Relaxed structures: Pm-3m CsCl(110) on C2/m NiPS3(001)

5 cells of CsCl(110) on 2 of NiPS3(001), with [1-10] along [100]; the film is strained by +0.2% and −1.9% in the plane and +0.5% along its normal. The learned potential PET-MAD placed the film on the substrate, for up to three pairs of terminations. DFT then relaxed up to 6 Å on each side of the interface, with the rest of the substrate held and the rest of the film rigid, and the same atoms of each slab alone.

The interface (35 Cl, 35 Cs, 32 Ni, 32 P and 96 S atoms), relaxed in r2SCAN+rVV10:
230
Lattice="5.8008 0 0 0 20.0824 0 0 0 56" pbc="T T F"
S 2.509 0.794 6.537
S 5.338 2.51 6.529
S 2.509 4.227 6.537
S 5.409 5.814 6.537
S 2.437 7.531 6.529
S 5.409 9.248 6.537
S 2.509 10.835 6.537
S 5.338 12.552 6.529
S 2.509 14.268 6.537
S 5.409 15.856 6.537
S 2.437 17.572 6.529
S 5.409 19.289 6.537
P 1.52 2.51 6.979
P 4.42 7.531 6.979
P 1.52 12.552 6.979
P 4.42 17.572 6.979
Ni 4.413 0.839 8.059
Ni 4.413 4.181 8.059
Ni 1.512 5.86 8.059
Ni 1.512 9.202 8.059
Ni 4.413 10.88 8.059
Ni 4.413 14.223 8.059
Ni 1.512 15.901 8.059
Ni 1.512 19.243 8.059
P 1.505 2.51 9.138
P 4.405 7.531 9.138
P 1.505 12.552 9.138
P 4.405 17.572 9.138
S 0.516 0.794 9.581
S 3.488 2.51 9.589
S 0.516 4.227 9.581
S 3.416 5.814 9.581
S 0.587 7.531 9.589
S 3.416 9.248 9.581
S 0.516 10.835 9.581
S 3.488 12.552 9.589
S 0.516 14.268 9.581
S 3.416 15.856 9.581
S 0.587 17.572 9.589
S 3.416 19.289 9.581
S 4.422 0.794 12.866
S 1.45 2.51 12.858
S 4.422 4.227 12.866
S 1.521 5.814 12.866
S 4.35 7.531 12.858
S 1.521 9.248 12.866
S 4.422 10.835 12.866
S 1.45 12.552 12.858
S 4.422 14.268 12.866
S 1.521 15.856 12.866
S 4.35 17.572 12.858
S 1.521 19.289 12.866
P 3.433 2.51 13.309
P 0.532 7.531 13.309
P 3.433 12.552 13.309
P 0.532 17.572 13.309
Ni 0.525 0.839 14.388
Ni 0.525 4.181 14.388
Ni 3.425 5.86 14.388
Ni 3.425 9.202 14.388
Ni 0.525 10.88 14.388
Ni 0.525 14.223 14.388
Ni 3.425 15.901 14.388
Ni 3.425 19.243 14.388
P 3.418 2.51 15.468
P 0.517 7.531 15.468
P 3.418 12.552 15.468
P 0.517 17.572 15.468
S 2.429 0.794 15.91
S 5.401 2.51 15.918
S 2.429 4.227 15.91
S 5.329 5.814 15.91
S 2.5 7.531 15.918
S 5.329 9.248 15.91
S 2.429 10.835 15.91
S 5.401 12.552 15.918
S 2.429 14.268 15.91
S 5.329 15.856 15.91
S 2.5 17.572 15.918
S 5.329 19.289 15.91
S 0.534 0.794 19.196
S 3.363 2.51 19.188
S 0.534 4.227 19.196
S 3.434 5.814 19.196
S 0.462 7.531 19.188
S 3.434 9.248 19.196
S 0.534 10.835 19.196
S 3.363 12.552 19.188
S 0.534 14.268 19.196
S 3.434 15.856 19.196
S 0.462 17.572 19.188
S 3.434 19.289 19.196
P 5.345 2.51 19.639
P 2.445 7.531 19.639
P 5.345 12.552 19.639
P 2.445 17.572 19.639
Ni 2.438 0.839 20.718
Ni 2.438 4.181 20.718
Ni 5.338 5.86 20.718
Ni 5.338 9.202 20.718
Ni 2.438 10.88 20.718
Ni 2.438 14.223 20.718
Ni 5.338 15.901 20.718
Ni 5.338 19.243 20.718
P 5.331 2.51 21.797
P 2.43 7.531 21.797
P 5.331 12.552 21.797
P 2.43 17.572 21.797
S 4.342 0.794 22.24
S 1.513 2.51 22.248
S 4.342 4.227 22.24
S 1.441 5.814 22.24
S 4.413 7.531 22.248
S 1.441 9.248 22.24
S 4.342 10.835 22.24
S 1.513 12.552 22.248
S 4.342 14.268 22.24
S 1.441 15.856 22.24
S 4.413 17.572 22.248
S 1.441 19.289 22.24
S 2.44 0.79 25.537
S 5.266 2.511 25.524
S 2.44 4.23 25.538
S 5.35 5.808 25.525
S 2.366 7.53 25.523
S 5.355 9.252 25.522
S 2.45 10.833 25.542
S 5.282 12.551 25.533
S 2.45 14.27 25.54
S 5.352 15.852 25.521
S 2.363 17.573 25.521
S 5.348 19.294 25.525
P 1.45 2.51 25.985
P 4.358 7.531 25.955
P 1.463 12.552 26.003
P 4.355 17.571 25.956
Ni 4.347 0.838 27.053
Ni 4.347 4.182 27.054
Ni 1.445 5.86 27.064
Ni 1.451 9.201 27.061
Ni 4.359 10.88 27.053
Ni 4.359 14.223 27.052
Ni 1.449 15.902 27.058
Ni 1.443 19.242 27.063
P 4.349 7.532 28.114
P 4.346 17.571 28.114
P 1.436 2.51 28.153
P 1.462 12.552 28.175
S 0.437 0.789 28.587
S 3.427 2.51 28.579
S 0.438 4.23 28.588
S 3.356 5.819 28.586
S 0.525 7.53 28.597
S 3.362 9.25 28.577
S 0.462 10.826 28.587
S 3.456 12.552 28.592
S 0.46 14.278 28.584
S 3.358 15.853 28.574
S 0.521 17.572 28.598
S 3.352 19.285 28.584
Cl 1.828 12.666 31.928
Cl 1.962 0.638 32.007
Cs 4.856 2.632 32.01
Cl 1.944 4.626 32.018
Cl 1.883 8.643 32.025
Cs 4.739 10.653 31.984
Cs 4.767 14.686 31.987
Cl 1.917 16.699 32.023
Cs 4.856 18.718 32.039
Cs 4.824 6.629 32.051
Cl 4.831 0.62 34.882
Cs 1.929 2.625 34.884
Cl 4.822 4.632 34.883
Cs 1.912 6.643 34.891
Cl 4.796 8.656 34.88
Cs 1.883 10.662 34.867
Cl 4.786 12.669 34.855
Cs 1.896 14.674 34.868
Cl 4.813 16.682 34.877
Cs 1.927 18.693 34.887
Cl 1.909 0.618 37.785
Cs 4.81 2.627 37.785
Cl 1.909 4.635 37.785
Cs 4.81 6.643 37.785
Cl 1.909 8.651 37.785
Cs 4.81 10.66 37.785
Cl 1.909 12.668 37.785
Cs 4.81 14.676 37.785
Cl 1.909 16.684 37.785
Cs 4.81 18.692 37.785
Cl 4.81 0.618 40.695
Cs 1.909 2.627 40.695
Cl 4.81 4.635 40.695
Cs 1.909 6.643 40.695
Cl 4.81 8.651 40.695
Cs 1.909 10.66 40.695
Cl 4.81 12.668 40.695
Cs 1.909 14.676 40.695
Cl 4.81 16.684 40.695
Cs 1.909 18.692 40.695
Cl 1.909 0.618 43.604
Cs 4.81 2.627 43.604
Cl 1.909 4.635 43.604
Cs 4.81 6.643 43.604
Cl 1.909 8.651 43.604
Cs 4.81 10.66 43.604
Cl 1.909 12.668 43.604
Cs 4.81 14.676 43.604
Cl 1.909 16.684 43.604
Cs 4.81 18.692 43.604
Cl 4.81 0.618 46.549
Cs 1.917 2.632 46.529
Cl 4.81 4.634 46.549
Cs 1.917 6.649 46.529
Cl 4.81 8.651 46.549
Cs 1.917 10.665 46.529
Cl 4.81 12.667 46.549
Cs 1.917 14.682 46.529
Cl 4.81 16.683 46.549
Cs 1.917 18.698 46.529
Cl 1.901 0.619 49.408
Cs 4.806 2.628 49.43
Cl 1.901 4.635 49.408
Cs 4.806 6.644 49.43
Cl 1.901 8.652 49.408
Cs 4.806 10.661 49.43
Cl 1.901 12.668 49.408
Cs 4.806 14.677 49.43
Cl 1.901 16.685 49.408
Cs 4.806 18.694 49.43

The strained slab of Pm-3m CsCl(110) alone (35 Cl and 35 Cs atoms), relaxed in r2SCAN+rVV10:
70
Lattice="5.8008 0 0 0 20.0824 0 0 0 30.72" pbc="T T F"
Cl 1.892 0.617 6.64
Cs 4.806 2.628 6.623
Cl 1.899 4.631 6.641
Cs 4.807 6.642 6.63
Cl 1.899 8.648 6.639
Cs 4.798 10.659 6.619
Cl 1.897 12.668 6.634
Cs 4.796 14.68 6.623
Cl 1.892 16.685 6.64
Cs 4.805 18.697 6.626
Cl 4.806 0.616 9.51
Cs 1.907 2.622 9.52
Cl 4.807 4.633 9.51
Cs 1.906 6.642 9.521
Cl 4.807 8.649 9.506
Cs 1.904 10.659 9.518
Cl 4.801 12.661 9.503
Cs 1.907 14.67 9.515
Cl 4.804 16.678 9.502
Cs 1.908 18.686 9.524
Cl 1.909 0.615 12.456
Cs 4.809 2.623 12.456
Cl 1.909 4.632 12.456
Cs 4.809 6.64 12.456
Cl 1.909 8.648 12.456
Cs 4.809 10.657 12.456
Cl 1.909 12.665 12.456
Cs 4.809 14.673 12.456
Cl 1.909 16.681 12.456
Cs 4.809 18.689 12.456
Cl 4.809 0.615 15.366
Cs 1.909 2.623 15.366
Cl 4.809 4.632 15.366
Cs 1.909 6.64 15.366
Cl 4.809 8.648 15.366
Cs 1.909 10.657 15.366
Cl 4.809 12.665 15.366
Cs 1.909 14.673 15.366
Cl 4.809 16.681 15.366
Cs 1.909 18.689 15.366
Cl 1.909 0.615 18.275
Cs 4.809 2.623 18.275
Cl 1.909 4.632 18.275
Cs 4.809 6.64 18.275
Cl 1.909 8.648 18.275
Cs 4.809 10.657 18.275
Cl 1.909 12.665 18.275
Cs 4.809 14.673 18.275
Cl 1.909 16.681 18.275
Cs 4.809 18.689 18.275
Cl 4.809 0.615 21.22
Cs 1.917 2.629 21.2
Cl 4.809 4.631 21.22
Cs 1.917 6.646 21.2
Cl 4.809 8.648 21.22
Cs 1.917 10.662 21.2
Cl 4.809 12.664 21.22
Cs 1.917 14.679 21.2
Cl 4.809 16.68 21.22
Cs 1.917 18.695 21.2
Cl 1.9 0.616 24.079
Cs 4.806 2.625 24.101
Cl 1.9 4.632 24.079
Cs 4.806 6.641 24.101
Cl 1.9 8.649 24.079
Cs 4.806 10.658 24.101
Cl 1.9 12.665 24.079
Cs 4.806 14.674 24.101
Cl 1.9 16.682 24.079
Cs 4.806 18.691 24.101
